Relaxed structures from a DFT study of these cases:
- an O vacancy with added H near the interface of amorphous Al2O3 on amorphous InGaZnO4
- an O vacancy near the interface of amorphous Al2O3 on amorphous InGaZnO4

They can include metastable forms and reference structures, such as a clean host or a free molecule. Learned potentials proposed many of the starting structures, and made any amorphous part.

A periodic cell (Al52Ga20HIn20O157Zn20, charge +1), relaxed in r2SCAN:
270
Lattice="11 0 0 0 11 0 0 0 25.6374" pbc="T T T"
O 7.581 9.492 0.216
O 0.285 9.911 0.214
Ga 8.293 3.761 0.309
In 2.567 3.951 0.483
O 5.669 7.197 0.574
Zn 6.944 0.261 0.683
Zn 3.56 0.548 0.675
Ga 5.682 5.316 1.065
O 8.942 5.343 1.079
In 3.572 7.528 1.06
O 1.401 7.716 1.107
In 9.415 9.092 1.058
O 5.843 3.249 1.172
In 10.945 6.14 1.185
O 3.828 5.4 1.281
O 3.083 2.211 1.633
O 9.088 2.672 1.599
Zn 10.99 2.888 1.635
O 3.345 9.812 1.574
O 0.407 0.962 1.732
Zn 1.468 9.647 1.832
O 0.928 4.467 2.178
O 5.814 0.297 2.335
O 9.647 7.541 2.53
O 8.795 10.605 2.453
Ga 5.799 2.128 2.568
O 6.378 5.58 2.844
Zn 8.432 5.818 2.951
Ga 10.37 0.3 3.088
O 4.297 7.703 3.071
Ga 2.84 2.03 3.433
Zn 8.86 2.88 3.505
O 0.402 9.724 3.487
In 4.268 9.883 3.477
O 1.049 6.716 3.685
O 7.166 2.089 3.808
O 4.593 2.685 3.885
Zn 4.988 4.7 3.97
Ga 1.335 4.873 3.973
Ga 10.734 7.979 3.974
O 2.892 0.356 4.132
In 7.375 10.926 4.124
O 9.348 4.561 4.245
Zn 2.871 7.122 4.256
In 6.022 7.33 4.295
O 1.629 3.008 4.364
O 6.021 9.396 4.45
O 10.108 1.469 4.48
O 3.204 5.193 4.559
O 7.921 6.896 4.989
Zn 1.599 10.191 5.041
O 2.954 8.832 5.121
Ga 5.71 2.428 5.502
O 6.173 4.235 5.515
O 8.763 10.06 5.467
Zn 0.13 2.955 5.672
O 10.647 8.124 5.772
O 6.588 0.899 5.936
O 0.85 4.918 5.898
In 8.276 4.989 5.957
O 5.053 6.832 6.126
In 2.792 4.061 6.39
In 9.762 0.547 6.474
O 4.138 2.338 6.587
In 8.652 8.235 6.579
Zn 0.279 6.539 6.746
O 0.817 10.749 6.734
In 3.862 8.296 6.935
O 9.722 2.63 7.023
Zn 2.732 0.942 7.11
O 1.493 2.534 7.187
O 4.132 10.404 7.306
Zn 5.65 5.399 7.366
O 9.39 6.307 7.386
O 1.728 7.69 7.623
In 6.347 10.822 7.66
O 7.419 4.429 7.785
O 7.036 8.813 7.796
Ga 0.805 9.304 7.915
O 4.003 4.519 8.034
O 8.434 0.41 8.135
In 8.08 2.549 8.498
O 6.071 1.873 8.639
Ga 4.411 2.72 8.55
O 10.118 9.058 8.668
In 0.242 3.052 8.814
Zn 8.514 5.524 9.023
O 4.186 8.324 9.042
O 3.324 1.18 9.126
Ga 3.867 10.224 9.213
O 5.946 6.114 9.266
O 1.952 9.778 9.357
O 10.936 1.134 9.589
O 9.417 3.807 9.637
Zn 2.262 7.61 9.587
In 6.303 8.151 9.655
O 5.686 10.383 9.81
O 1.71 3.914 9.994
In 9.357 10.9 9.98
Zn 1.644 0.527 10.133
O 8.326 7.063 10.245
Ga 9.993 7.904 10.181
Ga 4.709 5.286 10.328
O 4.557 3.421 10.378
O 0.505 6.938 10.412
Zn 6.104 1.259 10.543
O 8.057 1.478 10.581
O 3.218 6.408 10.766
Ga 2.895 3.013 11.171
O 9.76 9.372 11.349
In 1.251 5.343 11.598
O 2.19 1.42 11.714
In 9.175 2.832 11.687
O 3.395 9.347 11.824
O 5.453 5.916 12.017
Zn 7.544 6.261 11.973
Ga 4.242 7.499 11.981
O 5.912 8.472 11.961
O 5.235 1.205 12.234
O 10.968 3.666 12.171
O 8.155 4.521 12.422
Zn 5.025 10.31 12.363
O 2.851 4.231 12.53
O 10.124 1.111 12.802
Ga 0.946 1.317 13.045
O 8.32 7.723 13.242
Ga 9.807 8.926 13.152
Ga 2.29 9.102 13.305
Zn 4.371 4.883 13.425
O 0.561 8.248 13.438
O 3.27 7.356 13.516
Ga 5.945 2.019 13.679
O 0.613 5.565 13.692
O 7.797 2.178 13.811
Ga 6.707 8.419 13.773
Al 0.002 3.961 13.912
O 1.516 10.761 13.861
O 5.876 3.821 14.016
Al 7.76 4.044 14.075
O 6.261 10.174 14.059
O 0.993 2.579 14.373
Al 0.665 6.96 14.676
O 9.527 9.901 14.667
In 9.306 1.02 14.798
O 9.49 3.834 14.862
O 7.472 5.568 15.046
O 3.099 9.243 15.121
O 5.73 7.61 15.229
Al 3.652 7.514 15.33
O 5.327 1.438 15.373
O 4.142 5.694 15.352
Al 1.919 10.467 15.571
O 10.247 7.221 15.67
Al 6.177 10.909 15.655
Al 5.84 5.71 15.838
O 1.994 6.752 15.771
O 3.087 3.385 15.877
Al 8.674 6.468 16.031
Al 1.42 2.494 16.121
Al 2.514 5.046 16.131
O 7.815 0.272 16.227
Al 9.849 8.951 16.183
O 2.318 0.977 16.298
O 8.179 8.207 16.325
Al 4.644 2.77 16.396
O 0.73 4.215 16.442
O 0.521 9.677 16.374
O 10.544 1.828 16.484
Al 9.846 3.55 16.686
O 5.765 4.112 16.766
O 5.516 9.752 16.804
Al 6.526 8.227 16.933
O 8.067 2.785 17.204
O 8.923 5.123 17.199
O 3.939 7.701 17.31
O 6.616 6.41 17.39
Al 7.293 4.301 17.617
Al 7.862 1.142 17.753
O 4.395 1.96 17.944
O 2.618 5.207 17.904
Al 4.179 9.338 17.865
O 2.718 10.232 17.869
Al 2.804 1.095 18.127
O 1.549 2.427 18.145
Al 1.03 9.557 18.066
Al 2.754 6.877 18.361
O 10.087 8.988 18.371
O 10.292 3.456 18.533
Al 1.132 4.291 18.479
O 1.366 7.932 18.576
O 6.496 0.473 18.656
Al 10.858 1.758 18.693
O 6.833 8.533 18.713
O 9.215 0.85 18.818
O 0.101 5.717 18.83
O 0.511 10.994 18.98
Al 7.218 6.784 19.132
Al 9.454 5.006 19.221
Al 10.674 7.382 19.221
O 7.466 4.714 19.327
O 8.941 6.794 19.354
Al 5.174 1.476 19.515
Al 9.68 10.312 19.503
O 4.596 9.331 19.645
Al 6.413 9.955 19.788
O 3.444 0.82 19.895
O 3.478 6.771 19.978
O 1.839 4.262 20.294
O 5.97 6.391 20.338
H 8.076 10.135 20.445
O 0.443 1.869 20.489
O 6.01 2.803 20.453
Al 4.888 7.756 20.74
Al 0.846 0.152 20.809
Al 6.16 4.622 20.769
O 1.966 9.739 20.844
O 5.75 0.341 20.914
O 9.782 4.685 20.948
Al 2.944 5.457 21.022
O 0.077 7.461 20.96
Al 3.681 10.341 20.979
O 10.255 10.362 21.156
Al 1.293 3.03 21.437
O 6.37 8.794 21.351
O 4.366 4.541 21.604
Al 6.646 1.704 21.811
Al 0.063 5.769 21.798
Al 1.599 8.157 21.753
O 3.689 8.425 21.953
O 1.849 6.323 22.124
O 8.289 2.363 22.249
Al 7.621 9.635 22.197
O 7.177 4.854 22.292
Al 8.867 4.214 22.4
O 2.663 2.432 22.462
O 0.96 0.392 22.586
O 0.486 4.013 22.636
O 3.873 10.971 22.73
Al 4.127 3.331 22.883
O 7.085 0.132 23.031
O 9.045 9.051 23.035
Al 10.559 10.21 22.951
O 5.596 2.348 23.115
O 9.787 5.931 23.079
Al 2.45 0.85 23.299
O 0.724 8.807 23.267
O 5.031 6.527 23.432
Al 4.161 7.998 23.596
Al 6.543 5.777 23.68
Al 5.375 10.923 23.707
Al 9.274 7.425 23.794
Al 8.698 1.727 23.878
O 9.974 0.526 24.218
O 9.322 3.552 24.198
O 7.568 7.157 24.189
O 5.419 9.186 24.172
Al 0.107 3.949 24.326
O 4.048 3.483 24.648
O 2.845 8.092 24.728
O 2.157 0.546 24.965
Al 5.709 2.681 25.022
Al 1.049 8.381 25.009
O 6.648 4.616 25.06
O 5.206 0.836 25.229
O 7.496 1.989 25.177
O 0.988 5.167 25.216
O 10.261 7.655 25.246
Al 6.564 8.254 25.175
O 0.591 2.583 25.332
Al 0.45 0.75 25.508

A periodic cell (Al52Ga20HIn20O157Zn20, charge +3), relaxed in r2SCAN:
270
Lattice="11 0 0 0 11 0 0 0 25.6374" pbc="T T T"
O 0.343 9.989 0.119
O 7.656 9.588 0.201
Ga 8.299 3.92 0.441
In 2.6 4.047 0.534
O 5.765 7.284 0.614
Zn 7.021 0.348 0.717
Zn 3.655 0.631 0.686
In 3.661 7.636 0.988
Ga 5.716 5.411 1.12
O 1.498 7.8 1.074
In 9.471 9.171 1.076
O 5.89 3.319 1.203
O 8.983 5.462 1.205
O 3.869 5.513 1.282
In 0.001 6.239 1.251
O 3.396 9.88 1.533
O 3.162 2.279 1.649
O 9.124 2.749 1.624
Zn 0.019 2.983 1.697
O 0.465 1.04 1.764
Zn 1.517 9.711 1.804
O 0.997 4.553 2.172
O 5.83 0.364 2.317
O 8.835 10.697 2.447
Ga 5.801 2.188 2.59
O 9.717 7.656 2.562
O 6.408 5.637 2.889
O 4.339 7.78 3.043
Ga 10.412 0.362 3.109
Zn 8.486 5.939 3.063
Ga 2.882 2.091 3.443
Zn 8.869 2.937 3.537
O 0.467 9.799 3.473
In 4.309 9.941 3.457
O 1.076 6.776 3.671
O 7.18 2.138 3.823
O 4.624 2.752 3.924
Zn 5.026 4.763 4.016
Ga 1.382 4.937 3.992
Ga 10.795 8.073 4.008
O 2.951 0.418 4.138
In 7.416 10.986 4.145
Zn 2.913 7.186 4.21
O 1.627 3.064 4.31
O 9.415 4.591 4.293
In 6.056 7.402 4.292
O 6.057 9.466 4.45
O 10.117 1.517 4.497
O 3.237 5.256 4.587
O 7.971 6.938 4.968
Zn 1.659 10.266 5.044
O 2.993 8.886 5.107
Ga 5.772 2.481 5.52
O 6.221 4.293 5.547
O 8.803 10.092 5.463
Zn 0.148 2.997 5.624
O 10.697 8.19 5.806
O 0.894 4.958 5.916
O 6.67 0.968 5.978
In 8.314 5.032 5.981
O 5.106 6.888 6.126
In 2.836 4.129 6.423
In 9.784 0.574 6.494
O 4.2 2.415 6.612
In 8.683 8.284 6.596
O 0.838 10.795 6.724
Zn 0.316 6.579 6.752
In 3.901 8.352 6.919
O 9.767 2.657 7.032
Zn 2.797 0.987 7.08
O 1.548 2.547 7.109
O 4.183 10.471 7.298
Zn 5.694 5.45 7.362
O 9.418 6.358 7.384
O 1.776 7.729 7.599
In 6.396 10.876 7.695
O 7.46 4.453 7.807
O 7.065 8.866 7.82
Ga 0.817 9.324 7.866
O 4.046 4.575 8.095
O 8.48 0.445 8.178
In 8.109 2.577 8.521
Ga 4.459 2.744 8.559
O 6.107 1.897 8.681
In 0.262 3.028 8.698
O 10.139 9.102 8.653
Zn 8.541 5.571 9.015
O 4.221 8.387 9.032
O 3.331 1.232 9.141
Ga 3.902 10.292 9.194
O 5.981 6.158 9.262
O 1.984 9.813 9.313
O 10.935 1.188 9.634
O 9.505 3.868 9.608
Zn 2.304 7.721 9.567
In 6.316 8.196 9.673
O 5.689 10.447 9.871
O 1.698 3.815 9.955
Zn 1.634 0.525 10.106
Ga 10.005 7.937 10.139
In 9.367 10.949 10.059
Ga 4.699 5.294 10.234
O 8.351 7.08 10.247
O 4.575 3.425 10.392
O 0.546 7.007 10.355
Zn 6.143 1.334 10.623
O 8.096 1.573 10.608
O 3.212 6.42 10.702
Ga 2.914 2.932 11.123
In 1.331 5.364 11.381
O 9.804 9.357 11.376
In 9.316 2.991 11.587
O 2.193 1.359 11.724
Zn 7.491 6.201 11.918
O 5.879 8.462 11.929
O 3.347 9.296 11.881
O 5.396 5.896 11.982
Ga 4.22 7.49 11.973
O 5.203 1.25 12.297
O 10.853 4.214 12.301
O 8 4.419 12.357
Zn 4.985 10.325 12.352
O 2.745 4.181 12.451
O 10.132 1.262 12.689
Ga 0.957 1.202 13.044
Ga 9.783 8.73 13.136
O 8.259 7.606 13.201
Zn 4.231 4.903 13.301
Ga 2.212 8.955 13.319
O 3.202 7.255 13.505
O 0.507 7.968 13.505
Ga 6.673 8.369 13.743
Ga 5.844 2.061 13.784
O 1.356 10.597 13.842
O 7.686 2.172 13.935
Al 0.105 3.964 14.005
Al 7.839 3.988 14.049
O 6.231 10.13 14.024
O 5.746 3.898 14.121
O 0.97 2.471 14.353
O 1.147 5.27 14.473
O 9.471 9.805 14.57
In 9.253 0.928 14.651
O 9.523 3.856 14.821
Al 0.659 6.88 14.936
O 7.435 5.419 15.062
O 5.606 7.511 15.093
O 3.017 9.161 15.145
O 3.978 5.563 15.289
Al 3.667 7.42 15.3
O 5.256 1.363 15.447
Al 5.697 5.213 15.551
Al 1.79 10.355 15.562
Al 6.167 10.839 15.629
O 10.135 7.145 15.763
O 2.943 3.215 15.958
Al 2.316 4.904 15.96
Al 1.268 2.306 16.146
Al 8.522 6.39 16.106
O 1.992 6.88 16.095
O 7.834 0.155 16.157
O 7.983 8.138 16.199
Al 9.658 8.909 16.159
O 2.246 0.835 16.33
O 10.375 1.699 16.333
O 0.365 9.644 16.376
Al 4.462 2.58 16.524
O 0.568 3.972 16.608
Al 9.757 3.439 16.665
O 5.612 3.91 16.829
Al 6.287 8.011 16.795
O 5.439 9.71 16.756
O 8.003 2.775 17.135
O 8.901 5.029 17.238
O 4.033 7.593 17.241
O 6.619 6.204 17.298
Al 7.989 1.117 17.6
Al 7.183 4.296 17.571
Al 4.031 9.269 17.697
O 2.479 5.048 17.793
O 2.534 10.095 17.926
Al 2.543 6.782 17.985
O 4.26 1.758 18.134
Al 0.826 9.449 18.071
Al 2.66 0.922 18.231
O 1.346 2.145 18.24
O 9.898 8.907 18.268
Al 1.032 4.166 18.449
O 6.607 0.522 18.522
O 1.199 7.826 18.527
O 10.156 3.322 18.62
O 6.705 8.381 18.554
O 9.21 0.754 18.817
Al 10.742 1.698 18.963
O 0.047 5.596 18.966
Al 7.143 6.701 19.025
Al 10.539 7.288 19.129
Al 9.354 4.901 19.199
O 7.32 4.653 19.32
O 8.849 6.688 19.254
O 4.549 9.189 19.424
Al 6.375 9.932 19.413
O 0.306 10.618 19.359
Al 5.402 1.447 19.48
Al 9.485 10.153 19.506
O 3.305 6.629 19.713
O 2.883 0.604 20.087
O 1.788 4.065 20.238
O 5.943 6.459 20.331
Al 4.614 7.6 20.309
O 7.921 9.745 20.386
O 5.447 0.061 20.602
O 6.095 2.704 20.552
O 0.319 1.723 20.689
Al 1.322 0.071 20.771
Al 6.125 4.663 20.795
Al 2.829 5.364 20.821
O 10.776 7.545 20.904
O 9.649 4.665 20.953
O 2.102 9.422 21.014
Al 3.845 10.186 21.005
H 10.049 0.849 21.414
Al 1.243 2.977 21.503
O 4.304 4.555 21.51
O 9.75 10.917 21.604
Al 10.923 5.759 21.661
Al 1.26 8.076 21.728
O 4.364 8.498 21.794
O 1.713 6.32 21.876
Al 6.764 1.941 22.032
Al 8.151 10.149 22.077
O 7.142 4.896 22.317
O 8.414 2.48 22.425
O 2.651 2.467 22.522
Al 8.863 4.349 22.501
O 1.089 0.223 22.564
O 0.421 4.036 22.632
O 3.94 10.974 22.744
O 6.953 0.247 22.775
Al 4.09 3.457 22.934
O 9.77 6.014 23.037
O 5.628 2.586 23.174
O 9.091 9.204 23.205
Al 10.652 10.314 23.23
Al 2.534 0.85 23.312
O 0.598 8.722 23.278
Al 4.285 8.003 23.497
O 4.979 6.436 23.561
Al 6.55 5.821 23.74
Al 5.409 10.89 23.722
Al 9.315 7.512 23.823
Al 8.896 1.995 24.089
O 7.603 7.199 24.178
O 5.502 9.187 24.173
O 10.119 0.738 24.316
O 9.382 3.753 24.345
Al 0.186 4.096 24.367
O 2.892 8.167 24.571
O 4.045 3.559 24.697
O 2.225 0.657 24.98
Al 1.108 8.377 24.999
Al 5.734 2.767 25.061
O 6.714 4.687 25.127
O 5.271 0.892 25.183
O 7.541 2.045 25.206
O 1.053 5.335 25.212
Al 6.66 8.319 25.193
O 10.284 7.689 25.302
O 0.679 2.732 25.388
Al 0.565 0.886 25.586

A periodic cell (Al52Ga20HIn20O157Zn20, net moment 1 μB), relaxed in r2SCAN:
270
Lattice="11 0 0 0 11 0 0 0 25.6374" pbc="T T T"
O 7.596 9.518 0.221
O 0.285 9.935 0.201
Ga 8.32 3.773 0.278
In 2.549 3.976 0.466
O 5.649 7.252 0.558
Zn 6.939 0.273 0.732
Zn 3.517 0.576 0.684
O 8.932 5.368 1.046
O 1.424 7.736 1.045
Ga 5.668 5.341 1.074
In 3.566 7.576 1.054
In 9.433 9.113 1.073
O 5.802 3.284 1.209
O 3.816 5.446 1.211
In 10.947 6.163 1.167
O 3.059 2.248 1.623
O 9.085 2.692 1.586
Zn 10.991 2.903 1.644
O 3.341 9.838 1.574
O 0.388 0.973 1.718
Zn 1.463 9.681 1.83
O 0.933 4.493 2.149
O 5.802 0.319 2.352
O 8.776 10.636 2.436
O 9.653 7.548 2.521
Ga 5.796 2.148 2.597
O 6.372 5.608 2.83
Zn 8.431 5.833 2.937
Ga 10.356 0.318 3.087
O 4.299 7.724 3.061
Ga 2.828 2.058 3.431
Zn 8.864 2.9 3.501
O 0.387 9.735 3.47
In 4.258 9.903 3.491
O 1.063 6.742 3.64
O 7.173 2.11 3.813
O 4.579 2.704 3.896
Zn 4.996 4.724 3.991
Ga 1.331 4.898 3.957
Ga 10.734 7.984 3.975
O 2.866 0.376 4.108
In 7.372 10.947 4.144
O 9.357 4.589 4.222
O 1.596 3.032 4.332
Zn 2.88 7.139 4.261
In 6.026 7.355 4.308
O 10.099 1.492 4.468
O 3.2 5.207 4.546
O 6.015 9.417 4.455
O 7.928 6.912 4.99
Zn 1.586 10.206 5.035
O 2.953 8.855 5.117
Ga 5.691 2.449 5.523
O 6.174 4.249 5.516
O 8.776 10.076 5.456
Zn 0.122 2.989 5.666
O 10.661 8.139 5.769
O 6.556 0.91 5.934
O 0.85 4.951 5.878
In 8.293 5.002 5.955
O 5.037 6.841 6.123
In 2.785 4.106 6.406
In 9.768 0.571 6.47
O 4.116 2.366 6.595
In 8.659 8.257 6.588
O 0.829 10.774 6.737
Zn 0.283 6.558 6.762
In 3.859 8.316 6.943
O 9.707 2.662 7.008
Zn 2.706 0.962 7.115
O 1.481 2.57 7.176
O 4.119 10.425 7.319
Zn 5.655 5.422 7.371
O 9.399 6.321 7.389
O 1.737 7.704 7.625
In 6.329 10.842 7.673
O 7.415 4.449 7.781
O 7.027 8.837 7.802
Ga 0.808 9.318 7.909
O 8.42 0.433 8.118
O 4.005 4.543 8.055
In 8.071 2.566 8.491
O 6.058 1.888 8.639
Ga 4.395 2.732 8.556
O 10.11 9.058 8.641
In 0.238 3.069 8.81
Zn 8.516 5.533 9.018
O 3.293 1.205 9.133
O 4.181 8.344 9.056
Ga 3.85 10.246 9.225
O 5.944 6.13 9.268
O 1.938 9.79 9.368
O 10.906 1.157 9.604
O 9.414 3.817 9.636
Zn 2.264 7.623 9.593
In 6.303 8.167 9.662
O 5.655 10.417 9.848
O 1.725 3.894 9.998
In 9.331 10.894 9.955
Zn 1.609 0.538 10.142
O 8.331 7.063 10.245
Ga 9.998 7.896 10.15
Ga 4.705 5.285 10.314
O 4.564 3.416 10.388
O 0.512 6.932 10.402
Zn 6.091 1.301 10.56
O 8.048 1.483 10.584
O 3.216 6.405 10.767
Ga 2.901 2.987 11.18
O 9.79 9.368 11.321
In 1.267 5.335 11.587
O 2.193 1.393 11.733
In 9.203 2.824 11.664
O 3.393 9.341 11.847
O 5.458 5.912 12.009
Zn 7.548 6.237 11.955
Ga 4.241 7.497 11.979
O 5.908 8.474 11.958
O 10.98 3.67 12.165
O 5.224 1.227 12.262
Zn 5.034 10.323 12.336
O 8.165 4.499 12.416
O 2.859 4.212 12.533
O 10.146 1.123 12.824
Ga 0.974 1.282 13.088
Ga 9.817 8.896 13.104
O 8.323 7.708 13.224
Ga 2.304 9.098 13.334
Zn 4.376 4.883 13.409
O 0.574 8.235 13.444
O 3.284 7.327 13.522
Ga 5.93 2.033 13.715
O 0.643 5.545 13.689
Ga 6.707 8.411 13.749
O 7.784 2.165 13.837
Al 0.025 3.943 13.907
O 1.533 10.741 13.929
O 5.89 3.842 14.036
O 6.276 10.167 14.05
Al 7.786 4.025 14.069
O 1.021 2.575 14.384
O 9.523 9.895 14.601
Al 0.689 6.937 14.668
In 9.317 1.026 14.798
O 9.511 3.808 14.857
O 7.502 5.536 15.051
O 3.116 9.207 15.132
O 5.758 7.575 15.212
Al 3.675 7.482 15.332
O 5.328 1.419 15.403
O 4.15 5.665 15.359
O 10.246 7.189 15.633
Al 6.203 10.895 15.648
Al 1.945 10.416 15.653
Al 5.854 5.627 15.812
O 2.008 6.738 15.779
O 3.091 3.362 15.898
Al 1.427 2.491 16.143
Al 2.522 5.028 16.141
Al 8.68 6.443 16.053
Al 9.857 8.93 16.061
O 7.843 0.249 16.225
O 2.262 0.955 16.356
O 0.733 4.222 16.441
O 8.215 8.196 16.358
O 0.491 9.631 16.402
O 10.559 1.829 16.491
Al 4.61 2.705 16.465
Al 9.865 3.54 16.688
O 5.756 4.052 16.794
O 5.555 9.725 16.782
Al 6.53 8.181 16.906
O 8.083 2.754 17.219
O 8.937 5.092 17.205
O 3.997 7.657 17.313
O 6.652 6.354 17.361
Al 7.298 4.265 17.619
Al 7.899 1.107 17.76
O 2.744 10.129 17.781
O 2.633 5.2 17.914
Al 4.232 9.305 17.853
O 4.314 1.871 17.986
Al 1.009 9.535 18.112
Al 2.666 0.994 18.208
O 1.562 2.487 18.162
Al 2.789 6.867 18.367
O 10.284 3.441 18.543
Al 1.15 4.288 18.491
O 10.189 9.025 18.541
O 1.389 7.895 18.598
O 6.512 0.467 18.663
Al 10.883 1.749 18.681
O 6.787 8.475 18.695
O 9.297 0.769 18.779
O 0.819 0.136 18.9
O 0.11 5.697 18.862
Al 7.223 6.751 19.11
Al 9.461 4.985 19.219
Al 10.685 7.369 19.239
O 7.469 4.686 19.331
O 8.945 6.778 19.306
Al 5.139 1.412 19.521
O 4.616 9.324 19.639
Al 9.45 10.224 19.593
Al 6.452 9.922 19.811
O 3.429 0.734 19.956
O 3.511 6.754 19.991
O 1.849 4.269 20.322
O 5.988 6.366 20.335
H 8.035 10.049 20.279
O 5.971 2.792 20.438
O 0.401 1.875 20.507
Al 4.929 7.75 20.71
Al 0.834 0.148 20.769
Al 6.156 4.607 20.759
O 1.907 9.674 20.843
O 5.808 0.32 20.943
O 9.752 4.683 20.962
Al 2.952 5.464 21.049
O 0.007 7.422 20.989
Al 3.631 10.235 21.006
O 10.249 10.367 21.121
O 6.426 8.777 21.337
Al 1.273 3.026 21.436
O 4.369 4.529 21.642
Al 6.677 1.704 21.736
Al 0.044 5.74 21.806
Al 1.49 8.141 21.753
O 3.764 8.488 21.908
O 1.845 6.352 22.125
O 8.265 2.39 22.222
O 7.14 4.837 22.309
Al 8.841 4.209 22.415
O 2.634 2.411 22.463
O 0.93 0.358 22.566
O 0.487 4.027 22.635
Al 7.262 9.443 22.71
O 3.839 10.946 22.754
Al 4.112 3.276 22.868
Al 10.475 10.22 22.919
O 7.167 0.22 23.098
O 5.524 2.167 23.082
O 9.778 5.927 23.097
O 8.962 9.068 23.082
Al 2.403 0.825 23.288
O 0.648 8.795 23.261
O 5.041 6.615 23.414
Al 5.373 0.235 23.629
Al 4.223 8.116 23.55
Al 6.515 5.794 23.677
Al 8.575 1.627 23.83
Al 9.299 7.438 23.795
O 5.704 9.268 23.944
O 9.935 0.53 24.201
O 9.291 3.555 24.179
O 7.563 7.182 24.168
Al 0.072 3.958 24.319
O 4.067 3.482 24.622
O 2.917 8.269 24.693
O 2.126 0.573 24.96
Al 1.066 8.439 24.993
Al 5.688 2.717 25.103
O 6.609 4.639 25.062
O 7.456 2.029 25.18
O 0.977 5.18 25.187
Al 6.601 8.267 25.21
O 5.184 0.865 25.277
O 0.564 2.6 25.324
O 10.259 7.675 25.257
Al 0.414 0.774 25.494
